Relaxed structures from a DFT study of these cases:
- C on O's site with added F near the interface of amorphous SiO2 on amorphous InGaZnO4 (model 2)
- C on O's site near the interface of amorphous SiO2 on amorphous InGaZnO4 (model 2)

They can include metastable forms and reference structures, such as a clean host or a free molecule. Learned potentials proposed many of the starting structures, and made any amorphous part.

A periodic cell (Ga20In20O150Si35Zn20), relaxed in r2SCAN:
245
Lattice="11 0 0 0 11 0 0 0 26.7144" pbc="T T T"
O 4.574 3.231 0.044
In 8.154 5.611 0.01
Zn 8.752 1.294 0.116
O 1.203 7.044 0.124
O 3.538 8.989 0.097
O 6.737 1.442 0.239
In 10.78 9.102 0.281
Zn 10.76 3.382 0.624
O 7.074 3.959 0.67
O 6.592 6.903 0.737
O 6.512 9.529 0.717
O 9.406 10.616 0.829
Ga 2.572 10.387 0.876
Zn 5.687 0.234 1.313
Zn 2.803 7.586 1.337
O 3.801 0.565 1.448
O 9.367 2.44 1.641
Zn 0.131 6.049 1.632
Zn 2.729 2.209 1.677
O 3.916 6.1 1.715
O 1.301 9.368 1.754
O 0.949 4.246 1.942
O 9.144 5.528 1.954
O 9.731 8.102 1.998
In 8.101 9.53 2.191
Zn 10.267 0.74 2.279
O 1.085 1.376 2.503
In 5.675 6.622 2.624
In 8.097 3.666 2.806
O 1.334 6.816 3.006
O 3.467 8.745 3.084
O 3.316 3.213 3.185
O 6.276 10.555 3.207
In 2.81 5.241 3.262
Ga 8.958 6.894 3.255
O 6.688 2.217 3.433
O 7.309 7.874 3.386
Ga 1.599 8.568 3.538
O 8.947 10.914 3.504
O 6.737 5.106 3.552
In 0.499 3.181 3.75
Ga 4.623 9.964 3.783
Zn 4.862 2.392 3.966
Zn 1.885 0.621 4.181
O 9.613 3.751 4.305
O 3.821 0.53 4.389
Ga 7.382 0.807 4.385
O 4.426 6.205 4.519
O 0.914 9.888 4.627
O 9.537 6.743 5.01
O 0.555 1.647 5.193
O 1.766 4.583 5.151
Zn 10.132 10.931 5.175
Ga 5.971 5.095 5.254
Zn 6.963 8.509 5.284
O 5.003 9.051 5.41
O 1.948 7.729 5.548
O 8.734 1.225 5.614
O 4.882 3.579 5.662
Ga 3.836 7.575 5.685
O 6.258 0.877 6.086
In 0.483 6.205 6.061
O 6.675 6.724 6.098
O 8.421 9.469 6.086
Ga 3.065 3.616 6.16
O 7.452 4.292 6.25
In 9.379 3.073 6.324
Ga 8.414 5.969 6.435
In 4.321 0.239 6.49
Ga 1.219 9.357 6.531
O 2.798 1.818 6.634
O 9.974 5.094 7.016
O 0.048 10.752 7.004
Zn 7.918 0.26 7.211
Ga 0.968 1.372 7.165
Zn 6.417 2.775 7.163
O 2.894 9.808 7.175
O 4.071 6.806 7.328
O 0.043 8.202 7.6
Ga 9.234 8.74 7.559
O 10.99 2.818 7.694
O 3.181 4.09 7.923
Zn 5.915 7.13 7.945
O 8.198 2.098 7.962
O 8.493 7.088 8.08
O 1.191 6.037 8.34
Ga 3.015 5.846 8.449
O 4.581 0.639 8.598
Zn 3.235 2.22 8.708
Zn 10.98 4.473 8.69
O 8.453 9.96 8.747
O 5.616 8.819 8.838
O 1.638 1.113 9.015
O 6.122 2.999 9.103
In 3.729 9.718 9.118
O 6.474 5.727 9.156
Ga 0.704 7.624 9.405
Ga 8.248 6.018 9.625
Ga 8.363 2.663 9.694
O 2.592 7.969 9.719
O 9.148 4.408 9.96
Ga 5.381 4.452 9.969
Zn 9.823 10.625 9.963
O 9.802 1.518 10.203
Ga 0.573 1.946 10.235
O 3.781 5.574 10.157
In 7.053 9.067 10.272
In 5.4 1.38 10.42
O 0.201 9.264 10.443
O 3.924 2.94 10.463
O 0.919 3.79 10.504
O 10.59 6.665 10.647
O 7.942 7.193 11.088
O 3.564 10.663 11.058
O 7.409 2.147 11.235
Ga 2.681 4.093 11.208
Ga 3.502 7.261 11.232
O 6.184 10.662 11.428
O 8.699 9.851 11.513
Zn 10.602 4.886 11.614
O 5.838 4.646 11.746
O 5.262 7.835 11.731
In 1.618 10.228 11.698
O 2.182 5.925 11.807
O 0.968 1.189 11.883
In 9.805 8.152 11.946
In 7.857 0.518 12.502
O 2.848 8.517 12.546
In 6.59 6.353 12.554
In 4.664 9.709 12.656
Zn 6.784 3.365 12.758
O 2.558 3.535 12.934
O 1.191 5.96 12.904
O 10.247 3.799 13.43
O 6.225 1.714 13.498
O 0.552 9.425 13.467
In 0.877 2.366 13.599
O 7.833 4.789 13.667
Zn 1.486 7.733 13.694
O 9.19 7.42 13.795
O 9.263 0.496 13.975
O 4.614 5.935 14.084
In 2.704 5.036 14.364
O 5.225 10.534 14.422
Si 9.07 4.171 14.542
O 6.681 7.317 14.573
O 1.266 0.715 14.734
Si 5.413 1.09 14.765
Si 0.857 10.207 14.921
O 3.944 1.766 14.971
Si 8.222 7.867 14.986
O 8.025 9.458 15.091
O 8.442 2.876 15.316
O 1.715 3.376 15.348
Si 5.251 6.837 15.257
Si 9.131 10.629 15.323
O 2.08 6.842 15.364
O 4.358 8.133 15.593
O 2.074 9.422 15.673
O 9.678 5.075 15.778
O 10.519 9.929 15.783
Si 3.025 2.638 15.954
O 6.3 1.481 16.09
Si 2.826 8.08 16.14
O 3.947 4.001 16.211
Si 7.832 1.889 16.458
O 8.538 7.268 16.452
O 8.693 0.541 16.568
O 5.479 6.029 16.641
Si 9.208 5.934 17.086
O 2.698 1.876 17.309
Si 4.758 4.779 17.377
O 2.868 7.9 17.723
O 8.004 2.527 17.934
O 8.13 5.149 18.002
O 5.849 3.855 18.071
O 10.385 6.364 18.117
O 0.514 0.815 18.389
O 3.69 5.177 18.507
Si 1.802 1.804 18.628
Si 7.379 3.848 18.592
O 1.268 3.249 19.119
Si 2.634 8.063 19.306
O 9.814 9.789 19.366
Si 10.735 0.113 19.625
O 1.117 7.63 19.625
O 2.81 1.202 19.748
Si 10.829 6.66 19.658
O 3.017 9.565 19.713
Si 3.796 5.524 20.092
O 7.386 3.804 20.208
O 3.591 7.116 20.19
O 9.765 1.173 20.392
O 0.137 5.24 20.402
Si 1.214 4.031 20.541
O 9.728 7.48 20.542
Si 2.523 10.837 20.565
O 5.235 5.192 20.672
Si 9.269 9.022 20.727
O 0.922 10.721 20.684
O 2.656 4.691 20.869
O 7.681 9.052 21.105
Si 6.46 4.443 21.385
O 0.918 2.924 21.695
Si 9.316 0.648 21.867
O 9.802 10.049 21.932
O 7.705 0.552 22.037
O 3.216 10.93 21.996
O 7.289 5.553 22.188
Si 7.196 10.018 22.348
O 5.852 3.295 22.352
O 5.595 9.916 22.389
O 9.977 1.635 22.952
Si 0.428 2.35 23.126
Si 4.379 10.722 23.076
O 9.49 4.948 23.43
O 8.79 7.403 23.426
Si 8.166 5.898 23.494
O 4.957 1.128 23.604
Si 5.29 2.699 23.731
O 7.809 9.71 23.831
O 1.323 1.273 23.971
O 3.883 3.394 24.221
O 0.488 3.583 24.159
O 3.769 9.876 24.309
O 0.716 6.118 24.413
Si 10.652 4.898 24.528
Si 8.832 8.623 24.492
O 7.367 5.657 24.845
O 2.989 7.37 24.848
O 6.38 2.952 24.903
O 10.28 9.059 25
O 5.493 8.174 25.318
Si 3.935 8.609 25.285
Si 1.881 6.381 25.495
Si 1.089 1.296 25.596
Si 3.327 3.543 25.732
O 2.604 4.97 25.91
O 8.105 8.118 25.89
O 10.645 1.839 26.075
O 10.099 4.84 26.072
O 2.243 2.379 26.228
O 1.398 10.855 26.249
Si 6.194 2.924 26.526
Si 6.593 8.217 26.497

A periodic cell (CFGa20In20O149Si35Zn20, charge +1), relaxed in r2SCAN:
246
Lattice="11 0 0 0 11 0 0 0 26.7144" pbc="T T T"
O 4.74 3.218 -0.002
In 10.976 9.039 0.045
O 3.487 9.052 0.122
Zn 9.021 1.178 0.239
O 6.992 1.519 0.177
In 8.429 5.88 0.157
Zn 10.727 3.536 0.601
O 7.221 4.024 0.591
O 6.678 6.965 0.758
O 6.75 9.53 0.912
Zn 5.885 0.238 0.962
O 9.726 10.545 0.986
Ga 2.53 10.512 1.081
Zn 2.656 7.554 1.221
O 9.692 7.785 1.257
Zn 2.353 2.535 1.722
O 3.944 6.233 1.711
O 4.22 0.042 1.768
O 9.561 2.427 1.817
O 1.434 9.168 1.808
O 1.033 4.069 2.003
O 9.096 5.337 2.133
O 1.621 0.833 2.151
In 8.452 9.23 2.238
Zn 10.568 0.706 2.432
Zn 10.691 6.596 2.377
In 7.892 3.447 2.586
In 5.709 6.654 2.605
O 1.475 6.831 2.945
O 3.482 3.288 3.033
In 2.809 5.227 3.176
O 6.61 1.987 3.341
Ga 4.577 10.229 3.414
O 7.466 7.632 3.454
O 8.936 10.793 3.529
Ga 1.661 8.578 3.626
In 0.03 3.568 3.744
O 6.754 5.066 3.658
O 3.563 8.717 3.706
O 6.37 10.168 3.762
Ga 8.494 5.988 3.86
Zn 4.83 2.362 4.003
Zn 1.936 0.81 4.233
O 0.165 1.609 4.247
Ga 7.37 0.658 4.41
O 9.149 4.079 4.415
O 3.884 0.584 4.463
O 4.431 6.214 4.461
O 10.053 6.772 4.455
O 0.953 9.982 4.62
Zn 10.091 0.056 5.115
O 1.52 4.628 5.05
Zn 6.905 8.667 5.105
Ga 5.755 5.115 5.339
Ga 3.728 7.666 5.487
O 8.651 1.342 5.623
O 4.606 3.598 5.606
O 1.817 7.733 5.563
Ga 2.77 3.582 6.033
O 5.049 8.954 5.974
In 0.257 6.303 6.11
O 6.689 6.731 6.141
O 8.319 9.553 6.106
O 6.2 0.937 6.196
O 2.359 1.77 6.199
In 9.041 3.244 6.4
O 7.063 4.23 6.437
Ga 1.116 9.438 6.456
In 4.346 10.998 6.452
O 10.964 10.909 6.899
O 9.577 5.308 7.138
O 4 6.646 7.127
Zn 7.889 0.383 7.247
Zn 6.154 2.659 7.212
O 2.722 9.835 7.245
Ga 0.865 1.451 7.295
Ga 7.776 5.808 7.336
O 10.894 2.998 7.377
Zn 5.611 7.722 7.496
O 10.917 8.286 7.477
Ga 9.126 8.856 7.558
O 2.78 4.041 7.81
O 8.062 2.251 8.119
O 1.086 6.091 8.234
Ga 2.953 5.831 8.358
O 8.305 7.433 8.414
O 4.48 0.566 8.517
Zn 3.357 2.372 8.659
Zn 0.075 4.442 8.664
O 8.45 10.158 8.763
O 1.674 1.301 8.934
O 5.445 3.045 8.964
O 7.121 5.378 9.073
O 5.47 8.715 9.057
In 3.582 9.678 9.138
Ga 0.674 7.766 9.275
O 2.612 7.746 9.658
Ga 8.622 2.678 9.79
Ga 5.654 4.621 9.867
Ga 8.729 6.192 9.861
O 3.905 5.45 9.988
O 0.514 9.527 10.043
Zn 9.93 10.645 9.966
O 9.467 4.401 10.083
O 10.041 1.569 10.189
In 7.16 8.985 10.179
In 5.243 1.317 10.381
Ga 0.854 2.001 10.384
O 10.39 7.022 10.407
O 3.549 2.508 10.618
O 1.129 3.866 10.602
O 3.557 10.582 11.031
O 7.36 2.179 11.095
Ga 3.57 7.09 11.217
O 7.891 7.166 11.222
Ga 2.939 4.112 11.298
O 6.162 10.602 11.282
O 8.799 9.81 11.48
O 5.87 4.753 11.688
In 1.615 10.091 11.713
Zn 10.585 4.374 11.785
O 5.25 7.757 11.816
O 1.084 1.091 11.928
O 2.69 5.791 12.289
In 9.634 8.031 12.258
In 7.711 0.461 12.369
O 2.759 8.404 12.426
In 4.585 9.615 12.62
Zn 6.714 3.374 12.684
In 6.638 6.409 12.79
O 3.277 3.369 12.991
F 10.808 6.32 12.951
Zn 1.538 7.178 13.349
O 0.303 9.029 13.315
O 6.168 1.758 13.473
In 1.971 1.852 13.634
C 10.244 3.526 13.592
O 7.758 4.737 13.707
O 8.286 7.481 13.86
O 2.235 10.731 13.887
O 8.81 0.698 13.986
O 10.925 2.61 14.055
O 5.449 10.448 14.245
In 3.327 4.962 14.275
O 5.13 6.216 14.369
Si 1.001 9.908 14.553
Si 5.559 0.966 14.758
Si 8.876 4.177 14.755
O 4.082 1.581 15.162
O 2.124 6.468 15.157
O 0.021 10.995 15.189
O 2.083 3.224 15.279
Si 9.405 10.973 15.265
Si 8.117 8.068 15.373
O 8.92 9.443 15.408
O 6.515 8.2 15.546
Si 5.238 7.254 15.638
O 3.964 8.245 15.633
O 8.122 3.084 15.667
O 1.415 8.892 15.726
O 9.702 5.13 15.794
O 6.438 1.163 16.118
Si 3.323 2.659 16.112
Si 2.489 7.761 16.106
O 4.268 4.024 16.222
O 9.005 0.75 16.613
Si 7.823 1.833 16.648
O 8.569 7.198 16.654
O 5.226 6.347 16.98
Si 9.353 5.897 17.197
O 2.9 2.011 17.484
Si 4.821 4.887 17.514
O 2.524 7.561 17.69
O 6.044 4.096 18.105
O 10.579 6.374 18.139
O 7.829 2.336 18.181
O 8.474 4.946 18.152
O 0.625 0.851 18.372
O 3.665 4.927 18.619
Si 1.894 1.834 18.723
Si 7.495 3.811 18.735
O 1.324 3.253 19.229
Si 2.583 7.969 19.261
O 9.825 9.818 19.269
O 3.009 9.504 19.508
Si 10.791 0.109 19.564
Si 10.853 6.641 19.734
O 2.863 1.148 19.821
O 1.136 7.606 19.859
O 3.659 7.078 20.056
Si 3.798 5.48 20.154
O 7.452 3.851 20.337
O 9.87 1.193 20.358
O 0.097 5.211 20.477
O 9.667 7.483 20.464
Si 2.547 10.712 20.496
Si 1.217 4.043 20.644
Si 9.255 9.043 20.625
O 0.948 10.608 20.598
O 5.252 5.211 20.732
O 2.631 4.761 20.995
O 7.664 9.1 20.982
Si 6.457 4.451 21.472
Si 9.351 0.647 21.805
O 0.948 2.916 21.775
O 9.801 10.04 21.84
O 7.73 0.593 21.903
O 3.189 10.717 21.95
Si 7.195 10.068 22.23
O 5.797 3.231 22.294
O 5.602 9.933 22.308
O 7.217 5.51 22.388
O 10.008 1.567 22.951
Si 4.366 10.666 23.035
Si 0.435 2.309 23.18
O 9.56 5.032 23.434
O 8.753 7.451 23.391
O 4.896 1.1 23.553
Si 8.207 5.929 23.592
Si 5.284 2.653 23.689
O 7.804 9.793 23.716
O 1.362 1.26 24.025
O 3.919 3.388 24.225
O 0.435 3.518 24.233
O 0.905 6.034 24.283
O 3.788 9.874 24.307
Si 8.828 8.724 24.391
Si 10.736 4.929 24.512
O 6.449 2.922 24.797
O 3.208 7.321 24.811
O 10.279 9.21 24.83
O 7.551 5.707 25.021
Si 3.962 8.66 25.346
Si 2.022 6.382 25.399
O 5.555 8.374 25.435
Si 1.187 1.283 25.652
Si 3.435 3.546 25.755
O 8.126 8.272 25.811
O 2.698 4.967 25.952
O 10.22 4.941 26.071
O 10.771 1.851 26.2
O 2.367 2.364 26.275
O 1.508 10.819 26.252
Si 6.36 2.986 26.417
Si 6.694 8.301 26.548
O 1.276 7.172 26.597

A periodic cell (CFGa20In20O149Si35Zn20, charge +1), relaxed in r2SCAN:
246
Lattice="11 0 0 0 11 0 0 0 26.7144" pbc="T T T"
O 4.75 3.194 0.003
In 10.993 9.043 0.049
In 8.408 5.814 0.088
Zn 9.021 1.175 0.232
O 6.989 1.482 0.181
O 3.529 9.054 0.164
Zn 10.735 3.526 0.605
O 7.232 3.99 0.564
O 6.703 6.924 0.746
O 6.806 9.503 0.897
Zn 5.892 0.184 0.962
O 9.744 10.557 0.979
Ga 2.542 10.527 1.097
Zn 2.667 7.576 1.251
O 9.729 7.817 1.28
Zn 2.352 2.56 1.729
O 3.957 6.245 1.71
O 4.228 0.062 1.783
O 9.553 2.43 1.798
O 1.436 9.19 1.815
O 1.024 4.095 2.011
O 9.081 5.351 2.097
O 1.624 0.855 2.155
In 8.493 9.24 2.249
Zn 10.714 6.573 2.334
Zn 10.572 0.734 2.426
In 7.899 3.463 2.578
In 5.722 6.669 2.595
O 3.476 3.314 3.042
O 1.482 6.851 2.955
In 2.822 5.255 3.186
O 6.607 2.026 3.353
Ga 4.562 10.265 3.444
O 7.463 7.658 3.453
O 8.94 10.829 3.521
Ga 1.627 8.611 3.632
O 6.754 5.091 3.663
O 3.533 8.758 3.706
In 0.048 3.609 3.773
Ga 8.498 6.014 3.828
O 6.362 10.2 3.752
Zn 4.83 2.401 4.016
Zn 1.927 0.846 4.238
O 0.162 1.645 4.247
Ga 7.372 0.678 4.387
O 9.144 4.101 4.394
O 10.061 6.786 4.423
O 3.868 0.63 4.474
O 4.43 6.261 4.451
O 0.922 10.026 4.626
Zn 10.088 0.106 5.126
O 1.526 4.668 5.069
Zn 6.876 8.695 5.101
Ga 5.743 5.166 5.341
Ga 3.709 7.72 5.462
O 8.626 1.364 5.619
O 4.596 3.645 5.617
O 1.793 7.792 5.562
O 5.015 9.022 5.955
Ga 2.768 3.619 6.067
In 0.251 6.357 6.09
O 8.315 9.577 6.069
O 6.168 0.989 6.22
O 2.359 1.807 6.234
O 6.65 6.78 6.166
In 8.996 3.278 6.375
In 4.306 0.086 6.484
O 7.038 4.282 6.453
Ga 1.1 9.499 6.466
O 10.965 10.978 6.927
O 9.544 5.36 7.095
O 3.95 6.703 7.095
Zn 7.849 0.433 7.238
Zn 6.112 2.716 7.237
Ga 0.866 1.519 7.336
O 10.868 3.052 7.325
O 2.694 9.916 7.264
Ga 7.736 5.852 7.362
Zn 5.543 7.784 7.485
O 10.901 8.341 7.481
Ga 9.102 8.88 7.524
O 2.768 4.097 7.837
O 8.017 2.309 8.106
O 1.048 6.138 8.244
Ga 2.927 5.892 8.351
O 8.307 7.458 8.408
O 4.421 0.673 8.566
Zn 10.923 4.546 8.557
O 8.439 10.204 8.714
Zn 3.335 2.49 8.79
O 1.625 1.475 9.016
O 5.415 3.103 8.999
O 5.437 8.827 9.013
O 7.095 5.41 9.125
In 3.544 9.777 9.159
Ga 0.649 7.835 9.282
O 2.574 7.833 9.622
Ga 8.557 2.777 9.775
Ga 5.591 4.677 9.911
O 3.93 5.601 9.942
Ga 8.719 6.228 9.875
Zn 9.937 10.703 9.899
O 9.49 4.45 10.001
O 0.524 9.605 10.042
In 7.147 9.083 10.113
O 9.947 1.626 10.155
In 5.242 1.391 10.442
Ga 0.708 2.116 10.438
O 10.382 7.076 10.446
O 3.613 2.668 10.77
O 1.07 3.918 10.85
O 3.524 10.715 11.043
O 7.337 2.249 11.114
Ga 3.549 7.161 11.139
O 7.855 7.298 11.152
O 6.167 10.644 11.261
O 8.828 9.884 11.416
Ga 2.845 4.117 11.525
O 5.204 7.865 11.729
In 1.587 10.214 11.74
O 5.786 4.775 11.769
Zn 10.633 4.59 11.95
O 0.881 1.158 11.964
In 9.606 8.097 12.244
In 7.751 0.521 12.322
O 2.801 5.867 12.311
O 2.746 8.495 12.372
O 8.72 4.915 12.539
In 6.544 6.529 12.618
In 4.574 9.71 12.582
Zn 6.639 3.409 12.866
F 10.903 6.347 12.992
O 6.021 1.683 13.33
O 2.899 3.458 13.279
Zn 1.587 7.284 13.347
O 0.276 9.008 13.326
C 8.303 4.319 13.572
O 10.689 3.293 13.678
In 1.432 1.984 13.766
O 8.194 7.37 13.78
O 2.07 10.852 13.873
O 8.389 10.942 14.113
In 3.45 5.115 14.3
O 5.348 10.409 14.299
O 5.258 6.288 14.364
Si 0.926 9.945 14.553
Si 5.496 0.955 14.703
Si 9.633 3.707 14.842
O 2.179 6.567 15.135
O 10.816 10.954 15.139
O 4.067 1.578 15.173
Si 8.193 7.733 15.374
Si 9.259 10.515 15.362
O 8.807 2.543 15.605
O 1.712 2.697 15.642
O 9.257 8.909 15.597
Si 5.311 7.28 15.691
O 6.661 8.129 15.732
O 4.053 8.289 15.66
O 1.483 8.994 15.722
O 6.476 1.32 15.947
O 10.243 4.688 15.992
Si 2.548 7.851 16.097
Si 3.195 2.502 16.154
O 4.002 4.015 16.172
O 8.551 6.529 16.366
Si 7.932 1.575 16.588
O 8.733 0.187 16.724
O 5.124 6.274 16.941
Si 9.538 5.547 17.189
Si 4.785 4.781 17.435
O 3.145 1.968 17.655
O 2.532 7.595 17.667
O 6.13 4.021 17.796
O 7.832 2.156 18.085
O 8.649 4.636 18.164
O 10.556 6.348 18.152
O 0.731 0.821 18.413
Si 7.48 3.632 18.612
O 3.77 4.795 18.662
Si 2.008 1.803 18.79
O 1.399 3.227 19.247
Si 2.602 7.959 19.246
O 9.881 9.797 19.285
O 3.03 9.487 19.522
Si 10.853 0.085 19.584
Si 10.87 6.617 19.741
O 1.161 7.575 19.842
O 2.895 1.125 19.961
O 3.694 7.045 19.982
O 7.297 3.687 20.201
Si 3.847 5.457 20.152
O 9.919 1.17 20.367
O 0.131 5.185 20.472
O 9.701 7.468 20.483
Si 9.294 9.031 20.639
O 0.973 10.557 20.641
Si 2.571 10.659 20.555
Si 1.264 4.03 20.651
O 5.293 5.254 20.768
O 2.667 4.771 21.003
O 7.7 9.096 20.986
Si 6.477 4.387 21.414
Si 9.394 0.633 21.818
O 0.993 2.914 21.79
O 7.773 0.58 21.93
O 9.83 10.024 21.862
O 3.195 10.581 22.009
Si 7.236 10.053 22.247
O 5.793 3.226 22.292
O 7.381 5.393 22.258
O 5.644 9.921 22.336
O 10.049 1.567 22.955
Si 4.396 10.632 23.064
Si 0.479 2.302 23.191
O 9.652 5.011 23.408
O 8.773 7.408 23.351
O 4.878 1.099 23.52
Si 8.27 5.866 23.521
Si 5.28 2.642 23.682
O 7.841 9.75 23.729
O 1.393 1.241 24.033
O 3.925 3.384 24.232
O 0.504 3.507 24.253
O 0.956 6.032 24.3
Si 8.862 8.662 24.377
O 3.848 9.887 24.374
Si 10.797 4.918 24.515
O 6.449 2.875 24.791
O 3.239 7.326 24.846
O 10.31 9.148 24.824
O 7.57 5.625 24.927
Si 2.057 6.382 25.43
Si 4.001 8.655 25.389
O 5.589 8.35 25.451
Si 1.203 1.276 25.659
Si 3.448 3.537 25.764
O 8.162 8.176 25.792
O 2.727 4.964 25.978
O 10.242 4.933 26.061
O 10.783 1.843 26.197
O 2.375 2.362 26.287
O 1.528 10.812 26.26
Si 6.361 2.942 26.41
Si 6.74 8.266 26.548
O 1.298 7.168 26.622

A periodic cell (CFGa20In20O149Si35Zn20, charge +1), relaxed in r2SCAN:
246
Lattice="11 0 0 0 11 0 0 0 26.7144" pbc="T T T"
In 10.991 9.024 0.022
O 7.01 1.487 0.147
In 8.455 5.841 0.118
Zn 9.037 1.14 0.221
O 3.517 9.024 0.166
Zn 10.743 3.502 0.569
O 7.247 3.995 0.568
O 6.741 6.942 0.755
O 6.783 9.509 0.907
Zn 5.909 0.216 0.971
O 9.742 10.517 0.984
Ga 2.543 10.491 1.096
Zn 2.661 7.536 1.238
O 9.721 7.754 1.218
Zn 2.381 2.512 1.687
O 3.976 6.218 1.672
O 4.236 0.041 1.776
O 9.582 2.393 1.795
O 1.425 9.156 1.816
O 1.065 4.058 1.953
O 1.631 0.823 2.148
O 9.132 5.298 2.087
In 8.486 9.174 2.235
Zn 10.739 6.557 2.311
Zn 10.582 0.673 2.421
In 7.902 3.405 2.558
In 5.737 6.639 2.578
O 1.51 6.812 2.944
O 3.515 3.267 2.989
In 2.855 5.205 3.143
O 6.612 1.927 3.292
Ga 4.565 10.228 3.427
O 7.489 7.605 3.451
O 8.947 10.724 3.543
O 6.771 5.033 3.614
Ga 1.631 8.579 3.636
In 0.038 3.563 3.672
O 3.537 8.727 3.71
Ga 8.519 5.956 3.805
O 6.352 10.107 3.773
Zn 4.84 2.33 3.971
O 0.167 1.622 4.231
Zn 1.925 0.82 4.252
Ga 7.364 0.594 4.366
O 9.155 4.024 4.353
O 4.453 6.215 4.411
O 10.092 6.747 4.356
O 3.855 0.583 4.475
O 0.915 10.004 4.624
O 1.56 4.589 5.017
Zn 10.123 0.091 5.121
Zn 6.87 8.617 5.149
Ga 5.776 5.11 5.296
Ga 3.728 7.677 5.447
O 1.786 7.783 5.546
O 8.62 1.272 5.586
O 4.63 3.583 5.574
Ga 2.8 3.557 6.044
In 0.323 6.255 5.968
O 5.023 8.928 6.025
O 6.684 6.716 6.088
O 6.167 0.871 6.152
O 8.27 9.456 6.237
O 2.34 1.772 6.282
In 9.047 3.157 6.339
O 7.114 4.191 6.369
Ga 1.075 9.502 6.471
In 4.319 10.964 6.467
O 10.981 0.005 6.93
O 9.593 5.267 6.891
O 3.922 6.608 7.013
Zn 6.143 2.626 7.07
Zn 7.844 0.248 7.218
Ga 7.809 5.787 7.242
O 2.666 9.894 7.288
Ga 0.87 1.518 7.435
O 10.813 3.01 7.498
Zn 5.542 7.517 7.596
O 10.887 8.418 7.575
Ga 9.016 8.71 7.709
O 2.816 4.027 7.819
O 7.987 2.082 8.046
O 1.042 6.126 8.077
Ga 2.877 5.83 8.26
Zn 10.686 4.689 8.538
O 8.487 7.124 8.48
O 4.408 0.619 8.556
O 6.518 5.614 8.744
Zn 3.331 2.425 8.777
O 5.464 3.013 8.815
O 8.299 9.997 8.889
O 5.408 8.718 9.035
O 1.65 1.439 9.14
Ga 0.719 7.88 9.19
In 3.577 9.743 9.172
O 2.526 7.921 9.639
Ga 8.502 2.599 9.7
O 9.06 4.395 9.782
Ga 5.301 4.549 9.812
O 3.886 5.746 9.822
Ga 7.897 5.863 9.961
Zn 9.672 10.625 10.12
O 9.919 1.523 10.156
In 5.361 1.422 10.284
O 10.915 6.484 10.308
In 6.924 9.019 10.37
O 0.129 9.32 10.382
Ga 0.636 2.013 10.544
O 3.987 3.039 10.74
O 1.007 3.762 11.032
O 7.31 2.131 11.089
O 3.351 10.638 11.051
Ga 3.636 7.118 11.16
O 7.897 7.232 11.181
O 6.407 4.934 11.329
O 5.95 10.707 11.309
C 10.457 6.424 11.47
Ga 2.755 3.967 11.7
O 8.534 9.898 11.668
O 5.283 7.947 11.846
In 1.496 10.099 11.783
O 0.805 1.067 12.121
Zn 10.597 4.613 12.229
O 3.312 5.646 12.304
O 2.688 8.296 12.352
In 9.608 8.267 12.355
Zn 6.954 3.493 12.547
In 7.415 0.466 12.606
In 4.362 9.763 12.72
In 6.668 6.509 12.817
O 2.669 3.363 13.434
F 0.901 5.582 13.524
O 6.141 2.077 13.561
O 8.021 4.776 13.608
Zn 1.529 7.365 13.559
O 0.364 8.995 13.606
O 10.229 3.406 13.702
O 2.424 10.591 13.819
O 8.903 0.76 13.915
In 0.976 2.134 13.889
O 8.258 7.575 13.885
O 5.643 10.669 14.088
In 3.268 5.151 14.351
O 5.247 6.33 14.403
Si 9.083 4.099 14.669
Si 1.193 9.993 14.655
Si 5.57 1.154 14.783
O 0.144 0.184 15.036
Si 9.495 0.051 15.2
O 4.096 1.6 15.269
O 2.271 6.729 15.327
Si 8.238 8.135 15.416
O 9.044 9.519 15.359
O 8.223 3.066 15.547
O 1.609 2.613 15.74
Si 5.343 7.315 15.717
O 4.153 8.423 15.716
O 9.82 5.054 15.775
O 6.668 8.203 15.793
O 1.609 9.184 15.98
O 6.53 1.195 16.095
Si 3.127 2.513 16.174
O 3.856 4.077 16.197
Si 2.677 8.001 16.263
O 9.123 0.804 16.568
Si 7.917 1.876 16.586
O 8.912 7.276 16.58
O 5.132 6.293 16.956
Si 9.411 5.852 17.14
Si 4.641 4.845 17.471
O 3.131 2.021 17.693
O 2.735 7.707 17.818
O 5.885 3.969 17.933
O 8.24 5.078 17.937
O 7.895 2.433 18.092
O 10.584 6.168 18.206
O 0.738 0.824 18.437
Si 7.374 3.875 18.58
O 3.608 4.989 18.677
Si 1.989 1.836 18.817
O 1.352 3.252 19.263
O 9.89 9.806 19.277
Si 2.612 8.014 19.4
Si 10.844 0.104 19.602
O 3.039 9.533 19.698
Si 10.863 6.594 19.76
O 1.112 7.614 19.814
O 2.878 1.184 20.003
O 7.392 3.923 20.184
Si 3.782 5.484 20.226
O 3.606 7.08 20.241
O 9.877 1.176 20.359
O 9.664 7.459 20.443
O 0.149 5.213 20.572
Si 9.268 9.025 20.61
Si 1.243 4.015 20.691
O 5.256 5.236 20.744
O 0.947 10.624 20.704
Si 2.545 10.747 20.654
O 7.669 9.091 20.943
O 2.666 4.697 21.074
Si 6.488 4.466 21.417
Si 9.348 0.626 21.802
O 0.943 2.865 21.785
O 9.787 10.015 21.844
O 7.727 0.574 21.887
O 3.158 10.73 22.115
Si 7.193 10.047 22.202
O 5.874 3.234 22.26
O 7.299 5.5 22.319
O 5.596 9.917 22.29
O 9.998 1.537 22.962
Si 4.418 10.67 23.095
Si 0.432 2.267 23.189
O 9.608 5.016 23.407
O 8.805 7.441 23.364
O 4.999 1.102 23.551
Si 8.256 5.918 23.551
Si 5.355 2.663 23.659
O 7.795 9.758 23.689
O 1.363 1.215 24.02
O 3.973 3.375 24.189
O 0.46 3.486 24.233
O 0.943 6.012 24.27
Si 8.848 8.716 24.364
O 3.891 9.916 24.41
Si 10.774 4.907 24.493
O 6.509 2.939 24.774
O 3.213 7.345 24.808
O 10.291 9.227 24.809
O 7.585 5.696 24.973
Si 2.053 6.369 25.391
Si 3.997 8.647 25.388
O 5.575 8.305 25.459
Si 1.213 1.25 25.645
Si 3.471 3.523 25.717
O 8.154 8.258 25.784
O 2.745 4.952 25.918
O 10.249 4.919 26.048
O 10.796 1.813 26.193
O 2.396 2.344 26.241
O 1.54 10.79 26.253
Si 6.39 2.958 26.391
Si 6.737 8.278 26.546
O 1.297 7.144 26.595
O 4.77 3.184 26.678
